Relaxed structures: Fm-3m MgO(100) on P212121 KAs(001)

5 cells of MgO(100) on 1 of KAs(001), with [031] along [100]; the film is strained by +0.2% and −3.3% in the plane and +1.1% along its normal. The learned potential PET-MAD placed the film on the substrate, for up to three pairs of terminations. DFT then relaxed up to 6 Å on each side of the interface, with the rest of the substrate held and the rest of the film rigid, and the same atoms of each slab alone.

The strained slab of Fm-3m MgO(100) alone (45 Mg and 45 O atoms), relaxed in r2SCAN+rVV10:
90
Lattice="6.4013 0 0 0 6.6334 0 0 0 30.24" pbc="T T F"
O 5.596 0.4 6.621
O 3.035 1.726 6.621
O 0.475 3.053 6.621
O 4.316 4.38 6.621
O 1.755 5.706 6.621
Mg 1.115 1.063 6.66
Mg 4.956 2.39 6.66
Mg 2.395 3.716 6.66
Mg 6.236 5.043 6.66
Mg 3.676 6.37 6.66
Mg 5.596 0.4 8.761
O 1.115 1.063 8.767
Mg 3.036 1.726 8.761
O 4.956 2.39 8.767
Mg 0.475 3.053 8.761
O 2.396 3.716 8.767
Mg 4.316 4.38 8.761
O 6.236 5.043 8.767
Mg 1.755 5.706 8.761
O 3.676 6.37 8.767
O 5.596 0.399 10.885
Mg 1.115 1.063 10.885
O 3.036 1.726 10.885
Mg 4.956 2.389 10.885
O 0.475 3.053 10.885
Mg 2.396 3.716 10.885
O 4.316 4.38 10.885
Mg 6.236 5.043 10.885
O 1.755 5.706 10.885
Mg 3.676 6.37 10.885
Mg 5.596 0.399 13.005
O 1.115 1.063 13.005
Mg 3.036 1.726 13.005
O 4.956 2.389 13.005
Mg 0.475 3.053 13.005
O 2.396 3.716 13.005
Mg 4.316 4.379 13.005
O 6.236 5.043 13.005
Mg 1.755 5.706 13.005
O 3.676 6.369 13.005
O 5.596 0.399 15.12
Mg 1.115 1.063 15.12
O 3.036 1.726 15.12
Mg 4.956 2.389 15.12
O 0.475 3.053 15.12
Mg 2.396 3.716 15.12
O 4.316 4.379 15.12
Mg 6.236 5.043 15.12
O 1.755 5.706 15.12
Mg 3.676 6.369 15.12
Mg 5.596 0.399 17.235
O 1.115 1.063 17.235
Mg 3.036 1.726 17.235
O 4.956 2.389 17.235
Mg 0.475 3.053 17.235
O 2.396 3.716 17.235
Mg 4.316 4.379 17.235
O 6.236 5.043 17.235
Mg 1.755 5.706 17.235
O 3.676 6.369 17.235
O 5.594 0.4 19.334
O 3.034 1.727 19.334
O 0.473 3.053 19.334
O 4.314 4.38 19.334
O 1.754 5.707 19.334
Mg 1.113 1.064 19.353
Mg 4.954 2.391 19.353
Mg 2.394 3.717 19.353
Mg 6.235 5.044 19.353
Mg 3.674 6.371 19.353
O 1.112 1.064 21.445
O 4.953 2.391 21.445
O 2.392 3.717 21.445
O 6.233 5.044 21.445
O 3.672 6.371 21.445
Mg 5.593 0.4 21.464
Mg 3.032 1.727 21.464
Mg 0.472 3.054 21.464
Mg 4.313 4.38 21.464
Mg 1.752 5.707 21.464
O 5.593 0.401 23.584
Mg 1.112 1.065 23.57
O 3.032 1.728 23.584
Mg 4.952 2.392 23.57
O 0.472 3.055 23.584
Mg 2.392 3.718 23.57
O 4.312 4.381 23.584
Mg 6.232 5.045 23.57
O 1.752 5.708 23.584
Mg 3.672 6.372 23.57
